Relaxed point defects in Zn6VP3O16 (P1)

Each is one defect in a periodic cell, named by the atoms that it adds and removes. Nearby atoms may have rearranged, and its site needn't be the most stable one. Unless it was free, the lattice is the bulk crystal's, which may come from another functional.

Zn in place of one O atom (O47P9V3Zn19, charge -1, atomic moments summing to 0.7 μB), loosely relaxed in r2SCAN:
78
Lattice="-5.3471 -8.2924 0.0195 2.5834 -6.0055 7.6155 -8.0379 2.3235 7.6209" pbc="T T T"
O -2.991 -4.924 1.458
O -4.565 -8.725 1.665
Zn -4.788 -4.195 1.763
O -1.494 -1.196 2.302
O -5.919 -5.532 2.501
P -5.432 -9.327 2.84
V -2.148 -5.411 2.915
O 0.532 -2.446 3.109
O -8.315 -6.946 3.155
O -2.789 -6.984 3.341
O -5.297 -8.489 4.084
O -2.567 -4.26 4.07
O -7.817 -4.5 4.305
Zn -3.656 -11.201 4.672
Zn -9.567 -7.165 4.683
Zn -4.101 -7.19 4.813
O -5.474 -2.378 5.02
O -2.66 -9.665 5.151
Zn -3.608 -3.16 5.17
O 0.188 -5.638 5.337
O -2.676 -1.442 5.315
O -4.873 -5.64 5.62
O -4.971 -11.563 6.118
O -8.288 -7.433 6.244
O -9.889 -3.397 6.286
O -2.857 -7.525 6.368
P -2.343 -8.982 6.46
P -7.741 -8.864 6.536
P -0.097 -4.708 6.484
P -10.584 -4.752 6.607
P -7.772 -0.415 6.688
O -0.882 -8.938 6.845
O -6.284 -8.725 6.945
O -1.554 -4.65 6.904
P -5.062 -5.006 6.982
O -4.314 -3.644 6.977
O -6.3 -0.374 7.042
Zn -5.093 -1.857 7.341
Zn -5.061 -10.097 7.448
O -6.516 -4.784 7.351
Zn -10.244 -1.889 7.454
Zn -2.742 -14.038 7.58
O -3.15 -9.704 7.609
Zn -7.955 -6.016 7.589
O -8.551 -9.426 7.762
Zn -2.357 -6.192 7.843
O -9.81 -5.368 7.844
O 0.761 -5.102 7.75
O -8.54 -1.016 7.92
O -4.363 -5.851 8.113
O -5.812 -10.599 9.175
O -5.792 -2.307 9.151
O -7.22 -6.717 9.308
Zn -0.287 -5.956 9.262
Zn -7.664 -10.015 9.426
Zn -10.7 -6 9.537
Zn -7.565 -1.64 9.496
Zn -1.701 -7.841 9.627
Zn -5.321 -6.264 9.799
O -9.52 -7.434 9.972
O -3.337 -3.18 10.099
O -8.539 -3.143 10.153
V -4.979 -11.392 10.521
P -8.11 -7.233 10.495
V -4.97 -3.067 10.506
O -4.531 -7.789 10.724
O -5.657 -4.648 10.846
O -7.525 -8.637 10.861
P -3.138 -7.507 11.389
O -7.999 -6.303 11.672
O -3.057 -6.005 11.707
O -5.267 -2.077 11.835
Zn -6.112 -8.86 12.274
Zn -6.91 -4.879 12.353
O -7.886 -11.652 13.026
O -5.612 -7.22 13.1
O -5.723 -4.987 14.034
O -9.427 -10.485 14.675

Zn in place of one V atom (O48P9V2Zn19, charge -3), loosely relaxed in r2SCAN:
78
Lattice="-5.3471 -8.2924 0.0195 2.5834 -6.0055 7.6155 -8.0379 2.3235 7.6209" pbc="T T T"
O -4.53 -9.016 1.723
O -2.832 -4.406 1.84
Zn -4.655 -4.102 1.907
O -1.466 -1.43 2.397
O -5.836 -5.438 2.672
P -5.4 -9.513 2.935
Zn -2.06 -5.404 3.332
O -4.771 -2.608 3.274
O 0.547 -2.625 3.278
O -2.905 -7.117 3.401
O -8.204 -6.898 3.369
O -5.307 -8.599 4.123
O -5.267 -0.294 4.093
O -7.792 -4.335 4.377
Zn -4.282 -6.919 4.63
Zn -3.6 -11.226 4.832
Zn -9.58 -7.161 4.791
Zn -3.669 -3.159 4.795
O -2.961 -4.869 5.005
O -2.58 -9.754 5.427
O -2.681 -1.571 5.357
O -10.357 -5.55 5.492
O -5.597 -5.837 5.588
O 0.11 -5.735 5.748
O -5.127 -3.396 6.253
O -4.716 -11.659 6.432
O -8.36 -7.615 6.376
O -3.041 -7.509 6.402
O -10.06 -3.318 6.52
P -7.731 -9.03 6.591
P -2.345 -8.862 6.63
P -7.614 -0.523 6.597
P -5.595 -4.814 6.701
P -10.646 -4.747 6.747
Zn -2.769 -5.617 6.81
P 0.042 -4.742 6.867
O -6.129 -0.399 6.942
O -6.278 -8.865 6.976
O -0.881 -8.704 6.98
O -6.967 -4.661 7.338
O -1.342 -4.503 7.447
Zn -5.04 -1.857 7.479
Zn -4.921 -10.058 7.602
Zn -8.112 -6.154 7.666
Zn -13.316 -6.012 7.651
Zn -10.27 -1.676 7.747
O -8.483 -9.663 7.827
O -4.571 -5.275 7.806
O -8.339 -1.176 7.846
O -3.072 -9.537 7.874
O -9.903 -5.429 7.946
O 0.915 -5.237 8.075
O -5.692 -2.291 9.237
O -5.704 -10.6 9.297
O -7.159 -6.788 9.288
O -1.93 -6.659 9.325
Zn -7.556 -10.101 9.521
Zn -5.324 -6.032 9.508
Zn -0.14 -6.045 9.604
Zn -7.626 -1.838 9.555
Zn -10.711 -6.04 9.72
O -9.432 -7.498 9.954
O -4.191 -7.452 10.03
O -3.25 -3.22 10.238
P -8.036 -7.277 10.506
P -2.76 -7.215 10.498
O -8.258 -3.31 10.484
V -4.904 -3.07 10.593
V -4.888 -11.334 10.683
O -5.61 -4.642 10.842
O -7.461 -8.672 10.913
O -7.9 -6.336 11.668
Zn -7.437 -4.449 11.774
O -10.576 -10.411 11.963
Zn -6.338 -8.914 12.565
O -5.301 -7.405 13.012
O -5.62 -5.141 13.988
O -9.521 -10.617 14.741

Zn in place of one V atom (O48P9V2Zn19, charge -2, atomic moments summing to 0.9 μB), loosely relaxed in r2SCAN:
78
Lattice="-5.3471 -8.2924 0.0195 2.5834 -6.0055 7.6155 -8.0379 2.3235 7.6209" pbc="T T T"
O -4.522 -8.952 1.733
O -2.86 -4.561 1.819
Zn -4.677 -4.113 1.909
O -1.446 -1.416 2.414
O -5.839 -5.46 2.667
P -5.373 -9.514 2.931
O -4.729 -2.621 3.24
O 0.577 -2.629 3.24
O -8.206 -6.902 3.37
Zn -2.041 -5.392 3.377
O -2.857 -7.112 3.462
O -5.246 -8.63 4.144
O -5.243 -0.33 4.098
O -7.794 -4.335 4.373
Zn -4.297 -7.006 4.713
Zn -3.596 -11.234 4.834
Zn -9.584 -7.167 4.785
Zn -3.671 -3.139 4.81
O -2.918 -4.861 4.979
O -2.576 -9.754 5.42
O -2.672 -1.57 5.359
O -10.372 -5.573 5.507
O -5.567 -5.818 5.57
O 0.1 -5.711 5.723
O -5.076 -3.396 6.266
O -4.732 -11.64 6.424
O -8.365 -7.608 6.378
O -3.03 -7.516 6.378
O -10.092 -3.307 6.468
P -7.733 -9.02 6.594
P -2.342 -8.879 6.633
P -7.644 -0.531 6.61
P -5.572 -4.812 6.7
P -10.658 -4.736 6.734
Zn -2.762 -5.644 6.849
P 0.032 -4.726 6.85
O -6.281 -8.845 6.978
O -0.885 -8.72 7.007
O -6.166 -0.39 6.98
O -6.943 -4.647 7.33
O -1.36 -4.492 7.417
Zn -5.041 -1.835 7.48
Zn -4.937 -10.05 7.612
Zn -8.103 -6.135 7.641
Zn -7.992 2.282 7.609
Zn -10.287 -1.724 7.731
O -8.485 -9.653 7.829
O -4.555 -5.297 7.801
O -3.082 -9.535 7.872
O -8.376 -1.186 7.861
O -9.88 -5.36 7.951
O 0.896 -5.23 8.058
O -5.7 -2.313 9.231
O -5.716 -10.606 9.3
O -7.183 -6.745 9.295
O -1.925 -6.653 9.31
Zn -7.564 -10.097 9.525
Zn -5.322 -6.053 9.507
Zn -7.606 -1.848 9.534
Zn -0.134 -6.039 9.598
Zn -10.714 -5.977 9.657
O -4.175 -7.468 10.023
O -9.466 -7.432 9.973
O -3.253 -3.222 10.243
P -8.057 -7.243 10.509
P -2.743 -7.224 10.484
O -8.277 -3.288 10.533
V -4.905 -3.08 10.594
V -4.891 -11.34 10.682
O -5.615 -4.652 10.836
O -7.494 -8.648 10.894
O -7.912 -6.318 11.685
Zn -7.385 -4.461 11.814
O -5.242 -2.136 11.944
Zn -6.344 -8.902 12.522
O -5.3 -7.42 13.027
O -5.667 -5.155 13.992
O -9.526 -10.623 14.756

Zn in place of one P atom (O48P8V3Zn19, charge -3), loosely relaxed in r2SCAN:
78
Lattice="-5.3471 -8.2924 0.0195 2.5834 -6.0055 7.6155 -8.0379 2.3235 7.6209" pbc="T T T"
O -4.588 -8.691 1.722
O -2.953 -5.076 1.739
Zn -4.594 -4.226 2.097
O -1.389 -1.394 2.537
O -5.938 -5.546 2.605
P -5.306 -9.405 2.931
O 0.789 -2.475 3.075
O -4.816 -2.673 3.232
O -8.277 -6.966 3.3
V -1.672 -5.498 3.391
O -2.692 -6.954 3.572
O -2.229 -4.049 4.027
O -5.124 -8.596 4.192
O -7.899 -4.348 4.227
O -5.304 -0.404 4.186
Zn -9.572 -7.234 4.746
Zn -3.507 -11.107 4.834
O -0.488 -5.86 4.793
Zn -4.051 -7.206 4.955
O -2.612 -1.423 5.445
O -2.452 -9.622 5.461
O -5.082 -5.677 5.534
Zn -2.949 -3.325 5.625
O -4.84 -11.373 6.092
O -8.302 -7.434 6.347
Zn -0.384 -4.726 6.433
O -4.856 -3.37 6.39
P -7.763 -0.505 6.526
O -2.933 -7.493 6.599
P -10.74 -4.782 6.608
P -7.7 -8.836 6.661
P -5.443 -4.781 6.697
P -2.263 -8.902 6.779
O -6.302 -0.316 6.934
O -6.924 -4.618 6.983
O -6.275 -8.691 7.145
O -2.159 -4.296 7.058
O -0.805 -8.761 7.18
Zn -5.067 -1.704 7.38
Zn -4.925 -10.138 7.478
Zn -8.118 -5.945 7.623
Zn 2.386 -5.878 7.598
Zn -2.827 -5.877 7.782
Zn -10.317 -1.929 7.821
O -8.504 -1.089 7.778
O -3.034 -9.609 7.941
O -8.566 -9.414 7.858
O 0.584 -5.572 7.867
O -9.965 -5.358 7.856
O -4.774 -5.352 7.995
O -5.737 -2.304 9.112
O -5.786 -10.707 9.155
O -7.349 -6.635 9.31
Zn -7.614 -10.195 9.396
O -2.02 -6.636 9.398
Zn -7.535 -1.587 9.424
Zn -0.112 -6.121 9.518
Zn -10.786 -5.742 9.619
Zn -5.501 -6.063 9.699
O -8.473 -3.188 9.814
O -4.275 -7.442 10.09
O -9.623 -7.294 10.056
O -3.34 -3.307 10.111
P -8.18 -7.26 10.5
V -4.967 -3.047 10.508
V -4.986 -11.401 10.565
P -2.829 -7.311 10.58
O -7.62 -8.703 10.733
O -5.758 -4.565 10.91
O -10.5 -10.266 11.793
O -7.871 -6.504 11.763
Zn -6.447 -8.917 12.391
Zn -7.135 -4.822 12.367
O -7.838 -11.639 13.018
O -5.385 -7.432 12.968
O -5.787 -5.116 13.835
O -7.594 -9.355 13.957
O -9.614 -10.694 14.588

Zn in place of one P atom (O48P8V3Zn19, charge -2, atomic moments summing to 0.9 μB), loosely relaxed in r2SCAN:
78
Lattice="-5.3471 -8.2924 0.0195 2.5834 -6.0055 7.6155 -8.0379 2.3235 7.6209" pbc="T T T"
O -4.579 -8.742 1.718
O -2.97 -4.913 1.757
Zn -4.668 -4.143 2.094
O -1.409 -1.394 2.511
O -5.918 -5.539 2.578
P -5.327 -9.429 2.926
O 0.737 -2.512 3.101
O -4.8 -2.62 3.248
O -8.263 -6.952 3.323
O -2.69 -6.971 3.518
V -1.602 -5.572 3.467
O -2.275 -4.108 3.989
O -5.138 -8.611 4.18
O -7.87 -4.334 4.212
O -5.32 -0.357 4.178
Zn -3.51 -11.122 4.813
Zn -9.58 -7.206 4.761
O -0.462 -5.885 4.834
Zn -4.081 -7.2 4.916
O -2.474 -9.636 5.444
O -2.591 -1.439 5.437
O -5.074 -5.656 5.504
Zn -2.992 -3.328 5.573
O -4.831 -11.393 6.111
O -8.31 -7.451 6.349
O -4.852 -3.363 6.391
Zn -0.358 -4.735 6.487
P -7.751 -0.494 6.537
O -2.951 -7.491 6.555
P -10.724 -4.76 6.647
P -2.283 -8.895 6.748
P -7.693 -8.848 6.655
P -5.446 -4.778 6.679
O -6.293 -0.316 6.949
O -6.927 -4.62 6.963
O -2.166 -4.357 6.956
O -6.266 -8.686 7.131
O -0.827 -8.741 7.153
Zn -5.058 -1.704 7.404
Zn -4.94 -10.112 7.48
Zn -8.111 -5.955 7.615
Zn 2.423 -5.879 7.612
Zn -2.858 -5.898 7.76
Zn -10.31 -1.876 7.771
O -8.497 -1.081 7.788
O -3.049 -9.593 7.923
O -8.547 -9.44 7.852
O 0.612 -5.541 7.902
O -9.948 -5.335 7.895
O -4.781 -5.358 7.974
O -5.787 -10.731 9.146
O -5.745 -2.31 9.128
O -7.365 -6.642 9.315
Zn -7.606 -10.185 9.415
O -2.028 -6.599 9.386
Zn -7.54 -1.61 9.42
Zn -0.126 -6.099 9.554
Zn -10.762 -5.866 9.627
Zn -5.515 -6.068 9.671
O -8.498 -3.214 9.824
O -9.617 -7.384 10.062
O -4.273 -7.427 10.082
O -3.337 -3.3 10.118
P -8.174 -7.282 10.508
V -4.965 -3.057 10.517
V -4.969 -11.396 10.56
P -2.835 -7.268 10.579
O -7.577 -8.704 10.753
O -5.761 -4.578 10.898
O -10.517 -10.3 11.821
O -7.918 -6.491 11.762
Zn -6.419 -8.92 12.408
Zn -7.085 -4.865 12.36
O -5.397 -7.399 12.967
O -7.836 -11.613 13.053
O -5.776 -5.096 13.863
O -7.566 -9.334 13.994
O -9.594 -10.645 14.648

V in place of one O atom (O47P9V4Zn18, charge +1, atomic moments summing to 3.5 μB), loosely relaxed in r2SCAN:
78
Lattice="-5.3471 -8.2924 0.0195 2.5834 -6.0055 7.6155 -8.0379 2.3235 7.6209" pbc="T T T"
O -2.99 -4.578 1.596
O -4.495 -8.853 1.652
Zn -4.858 -4.084 1.836
O -5.741 -5.63 2.462
O -1.385 -1.202 2.641
P -5.191 -9.377 2.939
V -2.175 -5.31 2.965
V -7.329 -5.438 3.127
O -4.72 -2.591 3.169
O 0.707 -2.514 3.208
O -2.88 -6.899 3.29
O -7.929 -7.204 3.623
O -5.235 -0.314 4.091
O -2.432 -4.296 4.283
O -7.783 -4.385 4.378
V -6.667 -8.549 4.57
Zn -4.201 -7.148 4.671
Zn -9.61 -7.11 4.777
Zn -3.745 -3.039 4.812
Zn -3.557 -11.318 4.89
O -2.743 -9.659 5.32
O -5.144 -5.634 5.448
O 0.149 -5.643 5.421
O -2.874 -1.373 5.448
O -10.446 -5.582 5.508
O -4.889 -11.636 6.333
O -3.07 -7.455 6.333
O -4.845 -3.364 6.395
P -2.447 -8.864 6.571
O -8.458 -7.515 6.572
P -0.103 -4.773 6.623
P -7.662 -0.513 6.621
P -5.417 -4.796 6.682
P -10.688 -4.678 6.689
P -7.89 -8.931 6.789
O -6.341 -8.845 6.785
O -0.989 -8.708 6.956
O -6.203 -0.392 7.032
O -6.861 -4.65 7.095
O -1.538 -4.645 7.079
Zn -10.323 -1.692 7.5
Zn -2.755 -14.178 7.57
Zn -2.792 -5.984 7.603
Zn -5.074 -1.826 7.597
Zn -5.057 -10.168 7.682
Zn -8.102 -5.93 7.715
O -3.203 -9.506 7.794
O -4.629 -5.369 7.912
O 0.729 -5.332 7.852
O -9.9 -5.229 7.94
O -8.458 -1.113 7.851
O -8.483 -9.637 7.998
O -5.781 -10.864 9.28
O -7.27 -6.685 9.338
O -1.944 -6.59 9.293
O -5.767 -2.383 9.289
Zn -0.144 -5.904 9.497
Zn -7.56 -1.69 9.507
Zn -5.44 -6.052 9.625
Zn -10.651 -5.982 9.601
Zn -7.519 -10.248 9.721
O -9.525 -7.454 10.036
O -4.184 -7.432 9.993
O -3.305 -3.382 10.248
O -8.586 -3.147 10.175
P -8.106 -7.268 10.547
P -2.773 -7.2 10.492
V -4.933 -3.138 10.652
O -7.482 -8.657 10.875
O -5.689 -4.678 10.965
O -7.983 -6.381 11.757
O -10.501 -10.432 12
Zn -6.999 -4.896 12.436
Zn -6.263 -8.927 12.465
O -5.346 -7.349 13.011
O -7.517 -9.279 13.979
O -5.683 -5.105 13.984
O -9.549 -10.508 14.724

V in place of one O atom (O47P9V4Zn18, charge +3, atomic moments summing to 1.8 μB), loosely relaxed in r2SCAN:
78
Lattice="-5.3471 -8.2924 0.0195 2.5834 -6.0055 7.6155 -8.0379 2.3235 7.6209" pbc="T T T"
O -2.927 -4.685 1.72
O -4.579 -8.796 1.76
Zn -4.756 -4.154 1.894
O -5.946 -5.499 2.6
V -2.022 -5.382 3.07
P -5.017 -9.123 3.225
O -4.713 -2.63 3.163
O -2.544 -7.046 3.277
O -6.53 -8.66 3.355
O 0.513 -2.369 3.385
O -8.241 -6.74 3.55
O -7.627 -4.11 4.281
O -2.46 -4.522 4.444
Zn -3.643 -7.867 4.627
V -6.839 -7.33 4.847
Zn -3.679 -3.138 4.755
Zn -3.587 -11.34 4.924
O -2.94 -1.483 5.335
O -2.648 -9.718 5.405
O -5.57 -6.05 5.505
O 0.109 -5.807 5.575
O -4.941 -3.631 6.2
O -8.094 -7.549 6.317
O -4.788 -11.776 6.404
O -2.968 -7.558 6.441
O -10.039 -3.266 6.472
P -7.769 -9.093 6.584
O -6.239 -9.045 6.643
P -10.68 -4.67 6.645
P -7.626 -0.474 6.596
P -2.332 -8.966 6.707
P -5.571 -4.975 6.655
P -0.075 -4.871 6.731
O -6.145 -0.46 6.934
O -0.892 -8.814 7.098
O -6.964 -4.706 7.156
O -1.494 -4.637 7.21
Zn -5.07 -1.974 7.35
Zn -2.734 -14.182 7.608
Zn -4.989 -10.206 7.563
Zn -2.771 -5.989 7.6
Zn -8.169 -6.074 7.707
Zn -10.186 -1.746 7.672
O -8.496 -9.606 7.839
O -4.681 -5.512 7.815
O -9.946 -5.382 7.841
O -3.129 -9.649 7.867
O -8.391 -0.994 7.884
O 0.754 -5.394 7.989
O -5.876 -10.59 9.238
O -5.726 -2.343 9.154
O -7.327 -6.792 9.324
O -1.877 -6.609 9.31
Zn -10.674 -6.055 9.483
Zn -7.462 -1.465 9.547
Zn -7.74 -10.105 9.598
Zn -5.484 -6.179 9.573
Zn -0.113 -5.895 9.644
O -4.148 -7.501 9.867
O -9.591 -7.522 10.057
O -3.295 -3.399 10.264
O -8.427 -2.943 10.298
P -2.77 -7.257 10.448
V -5.021 -3.156 10.528
V -4.959 -11.146 10.606
P -8.177 -7.297 10.566
O -5.717 -4.712 10.845
O -7.577 -8.695 10.933
O -8.029 -6.369 11.735
O -2.723 -6.349 11.657
Zn -2.391 -4.507 11.719
O -5.308 -2.194 11.854
Zn -6.949 -4.949 12.431
Zn -6.364 -8.867 12.505
O -7.774 -11.432 13.002
O -5.447 -7.287 13.005
O -5.553 -5.036 13.939
O -9.549 -10.514 14.657

V in place of one O atom (O47P9V4Zn18, charge +5), loosely relaxed in r2SCAN:
78
Lattice="-5.3471 -8.2924 0.0195 2.5834 -6.0055 7.6155 -8.0379 2.3235 7.6209" pbc="T T T"
O -2.905 -4.756 1.701
O -4.611 -8.825 1.766
Zn -4.804 -4.095 1.997
O -1.472 -1.394 2.519
O -5.871 -5.504 2.704
P -5.402 -9.43 2.993
V -2.097 -5.408 3.072
O 0.62 -2.558 3.218
O -8.287 -6.902 3.294
O -2.794 -6.93 3.346
O -4.64 -2.651 3.311
O -5.208 -8.616 4.239
O -5.285 -0.435 4.221
O -2.478 -4.446 4.335
O -7.88 -4.495 4.535
Zn -9.624 -7.169 4.689
Zn -4.232 -7.11 4.837
Zn -3.652 -11.166 4.882
Zn -3.45 -2.841 4.876
O -2.618 -9.653 5.364
O 0.01 -5.64 5.435
O -5.359 -5.689 5.581
O -2.261 -1.52 5.578
O -8.224 -7.469 6.252
O -4.828 -11.655 6.373
O -2.958 -7.419 6.415
P -10.916 -4.781 6.484
O -4.67 -3.432 6.485
P -2.351 -8.84 6.594
P -7.609 -8.818 6.716
P -0.154 -4.743 6.667
P -7.8 -0.71 6.722
P -5.311 -4.807 6.786
O -0.822 -8.688 6.88
O -1.583 -4.496 7.111
Zn -8.218 -5.852 7.244
O -6.189 -8.559 7.351
O -6.406 -0.577 7.416
O -6.739 -4.528 7.462
Zn -10.474 -1.974 7.476
Zn -4.919 -1.792 7.501
Zn -4.899 -10.182 7.636
Zn 2.47 -5.995 7.653
Zn -2.664 -5.923 7.731
O -10.019 -5.305 7.697
O -3.012 -9.506 7.856
O -8.496 -9.358 7.902
O 0.615 -5.403 7.869
O -8.616 -1.467 7.852
O -4.584 -5.529 7.969
Zn -5.405 -7.262 8.707
O -7.282 -6.263 9.227
O -5.878 -2.759 9.277
Zn -7.289 -1.279 9.284
O -5.684 -10.51 9.365
O -1.998 -6.664 9.403
Zn -7.511 -9.944 9.515
Zn -10.794 -5.972 9.462
V -6.753 -4.397 9.488
Zn -0.138 -6.056 9.616
O -9.475 -7.305 9.873
O -4.203 -7.632 10.11
O -3.266 -3.117 10.066
P -8.12 -7.022 10.457
P -2.797 -7.305 10.597
V -4.925 -11.357 10.732
O -7.328 -8.332 10.694
V -4.741 -3.085 10.811
O -5.853 -4.56 10.949
O -8.057 -6.054 11.591
O -10.382 -10.055 11.737
Zn -6.309 -8.906 12.362
O -8.211 -11.744 12.916
O -5.268 -7.473 13.054
Zn -7.655 -5.201 13.257
O -7.75 -9.383 13.728
O -5.858 -5.313 14.162
O -9.741 -10.615 14.621

V in place of one O atom (O47P9V4Zn18, charge -1, atomic moments summing to 1.6 μB), loosely relaxed in r2SCAN:
78
Lattice="-5.3471 -8.2924 0.0195 2.5834 -6.0055 7.6155 -8.0379 2.3235 7.6209" pbc="T T T"
Zn -0.018 -0.004 0.036
O -2.95 -4.616 1.526
O -4.614 -8.878 1.796
Zn -4.753 -3.977 1.796
O -1.478 -1.66 1.946
O -5.666 -5.51 2.381
P -5.634 -9.516 2.882
V -2.152 -5.319 2.937
V -7.18 -5.584 3.2
O -4.767 -2.598 3.242
O 0.476 -2.578 3.242
O -2.918 -6.839 3.339
O -8.073 -7.313 3.438
O -2.34 -4.193 4.171
O -7.773 -4.5 4.394
V -6.658 -8.225 4.636
Zn -4.557 -6.908 4.576
Zn -9.607 -7.14 4.66
Zn -3.708 -11.192 4.828
Zn -3.765 -3.144 4.924
O -2.696 -9.66 5.303
O 0.08 -5.642 5.411
O -10.417 -5.693 5.537
O -4.695 -5.093 5.532
O -2.756 -1.506 5.493
O -3.013 -7.421 6.327
O -4.854 -11.666 6.37
O -8.169 -7.554 6.394
O -10.077 -3.39 6.379
P -2.419 -8.821 6.529
P -0.11 -4.781 6.636
P -7.672 -0.544 6.555
P -10.66 -4.799 6.73
O -4.89 -3.045 6.663
P -7.733 -9.018 6.778
P -5.307 -4.535 6.814
O -6.215 -8.989 6.912
O -0.939 -8.711 6.899
O -6.236 -0.27 6.979
O -6.789 -4.662 7.07
O -1.548 -4.617 7.088
Zn -10.311 -1.724 7.436
Zn -8.041 -5.986 7.639
Zn -2.811 -5.972 7.55
O -8.4 -1.283 7.731
Zn -4.94 -10.256 7.787
O -3.137 -9.483 7.774
O 0.7 -5.383 7.841
Zn -5.028 -1.488 7.802
O -9.869 -5.369 7.971
O -4.575 -5.205 8.034
O -8.428 -9.499 8.056
O -5.713 -10.992 9.338
O -7.255 -6.689 9.321
O -2.051 -6.66 9.284
Zn -0.167 -6.183 9.445
O -5.812 -2.212 9.386
Zn -7.685 -1.668 9.522
Zn -7.394 -10.277 9.72
Zn -10.791 -6.013 9.731
Zn -5.436 -6.003 9.672
O -9.525 -7.452 10.024
O -4.272 -7.475 10.037
O -8.567 -3.244 10.129
O -3.359 -3.22 10.322
P -8.099 -7.278 10.523
P -2.849 -7.237 10.512
V -4.992 -3.023 10.713
O -7.463 -8.657 10.874
O -5.726 -4.597 10.969
O -7.976 -6.385 11.727
O -2.753 -6.315 11.701
O -10.596 -10.362 12.082
Zn -7.055 -4.873 12.418
Zn -6.219 -9.005 12.464
O -5.305 -7.374 12.923
O -5.783 -5.17 13.973
O -9.521 -10.666 14.766

V in place of one O atom (O47P9V4Zn18, charge -3), loosely relaxed in r2SCAN:
78
Lattice="-5.3471 -8.2924 0.0195 2.5834 -6.0055 7.6155 -8.0379 2.3235 7.6209" pbc="T T T"
O -2.983 -4.688 1.577
O -4.646 -8.94 1.781
O -1.154 -2.289 1.842
Zn -2.612 -0.415 1.877
Zn -4.736 -3.998 1.956
O -5.685 -5.451 2.654
P -0.402 -1.301 2.851
V -2.187 -5.353 3.013
O -4.764 -2.524 3.304
O -8.476 -6.997 3.392
O -2.994 -6.877 3.374
V -7.291 -5.552 3.357
O 0.577 -2.46 3.466
V -7.102 -8.191 4.11
Zn -4.903 -6.999 4.26
O -2.449 -4.229 4.257
O -7.773 -4.506 4.63
Zn -3.616 -11.167 4.934
Zn -3.573 -2.864 4.909
O 0.102 -5.62 5.381
O -2.446 -9.782 5.456
O -2.408 -1.345 5.489
O -10.48 -5.733 5.644
O -4.883 -5.401 5.581
O -2.941 -7.525 6.387
P -7.638 -0.654 6.411
O -4.757 -11.713 6.496
O -7.967 -7.433 6.476
O -4.727 -3.154 6.518
P -2.288 -8.871 6.647
P -0.067 -4.822 6.654
P -7.539 -8.851 6.841
P -10.727 -4.782 6.777
P -5.261 -4.612 6.791
O -6.188 -0.395 6.777
O -0.824 -8.68 7.052
O -1.509 -4.618 7.077
O -6.71 -4.533 7.234
O -6.11 -8.912 7.308
Zn -2.76 -6.003 7.493
O -8.277 -1.519 7.535
Zn -8.053 -5.855 7.608
Zn -10.217 -1.715 7.577
Zn -5.027 -1.595 7.696
Zn -8.047 2.203 7.659
O 0.693 -5.549 7.811
Zn -4.847 -10.282 7.892
O -3.026 -9.552 7.877
O -8.445 -9.473 7.951
O -9.891 -5.289 8.02
O -4.479 -5.183 8.04
O -1.998 -6.707 9.219
O -7.292 -6.637 9.324
O -5.862 -2.093 9.339
O -5.705 -10.899 9.452
Zn -7.442 -10.183 9.577
Zn -5.437 -6.032 9.608
Zn -7.772 -1.492 9.581
Zn -10.864 -6.037 9.759
O -4.249 -7.519 9.892
O -9.545 -7.421 10.044
O -8.59 -3.165 10.193
P -2.858 -7.208 10.428
O -3.305 -3.17 10.356
P -8.119 -7.228 10.527
V -5.058 -2.967 10.668
O -7.487 -8.618 10.857
O -5.726 -4.605 10.876
O -2.867 -6.216 11.56
Zn -2.323 -4.369 11.59
O -7.998 -6.335 11.734
O -10.627 -10.396 12.115
Zn -6.992 -4.838 12.374
Zn -6.315 -9.014 12.474
O -5.322 -7.374 12.715
O -5.764 -5.266 13.943
O -7.6 -9.374 13.998
O -9.585 -10.677 14.841

V in place of one O atom (O47P9V4Zn18, charge +2, atomic moments summing to 2.6 μB), loosely relaxed in r2SCAN:
78
Lattice="-5.3471 -8.2924 0.0195 2.5834 -6.0055 7.6155 -8.0379 2.3235 7.6209" pbc="T T T"
O -2.99 -4.601 1.619
O -4.531 -8.812 1.705
Zn -4.814 -4.021 1.812
O -5.853 -5.469 2.543
O -1.395 -1.109 2.814
P -5.176 -9.311 3.031
V -2.155 -5.333 2.987
O -4.729 -2.591 3.174
O -2.841 -6.933 3.29
O 0.7 -2.456 3.284
O -8.029 -7.067 3.525
O -5.273 -0.331 4.107
O -2.454 -4.365 4.327
O -7.734 -4.343 4.266
V -6.731 -8.307 4.607
Zn -4.138 -7.197 4.701
Zn -9.713 -7.142 4.828
Zn -3.711 -3.045 4.792
Zn -3.51 -11.316 4.909
O -2.731 -9.638 5.332
O -5.235 -5.755 5.445
O -2.918 -1.354 5.389
O 0.143 -5.701 5.462
O -10.398 -5.529 5.476
O -4.85 -3.434 6.334
O -4.825 -11.69 6.351
O -3.03 -7.442 6.366
O -10.057 -3.275 6.403
O -8.345 -7.503 6.485
P -2.422 -8.857 6.59
P -5.451 -4.851 6.649
P -0.072 -4.81 6.65
P -7.636 -0.515 6.625
P -7.878 -8.965 6.732
O -6.323 -8.927 6.73
P -10.667 -4.677 6.696
O -0.97 -8.725 6.998
O -6.169 -0.4 7.02
O -6.892 -4.653 7.06
O -1.496 -4.637 7.134
Zn -5.108 -1.904 7.538
Zn -10.283 -1.693 7.539
Zn -5.035 -10.173 7.589
Zn -2.799 -5.945 7.609
Zn -8.098 -5.948 7.725
O -3.202 -9.513 7.801
O -8.499 -9.631 7.947
O -4.659 -5.398 7.887
O 0.761 -5.362 7.89
O -9.904 -5.286 7.933
O -8.431 -1.073 7.875
O -5.806 -10.809 9.254
O -7.276 -6.713 9.336
O -1.977 -6.588 9.308
O -5.767 -2.353 9.276
Zn -0.158 -6.012 9.464
Zn -5.45 -6.061 9.613
Zn -10.653 -6.025 9.6
Zn -7.537 -1.61 9.555
Zn -7.611 -10.203 9.688
O -4.211 -7.452 10.006
O -9.524 -7.49 10.056
O -3.307 -3.39 10.209
O -8.562 -3.088 10.205
P -2.804 -7.212 10.503
V -4.875 -11.404 10.632
P -8.105 -7.285 10.556
V -4.94 -3.138 10.622
O -7.471 -8.678 10.879
O -5.699 -4.674 10.933
O -7.965 -6.405 11.767
O -10.494 -10.443 11.977
Zn -6.972 -4.918 12.425
Zn -6.277 -8.921 12.475
O -5.33 -7.378 13.034
O -5.633 -5.105 13.957
O -9.534 -10.514 14.714
Zn -10.76 -11.88 15.187
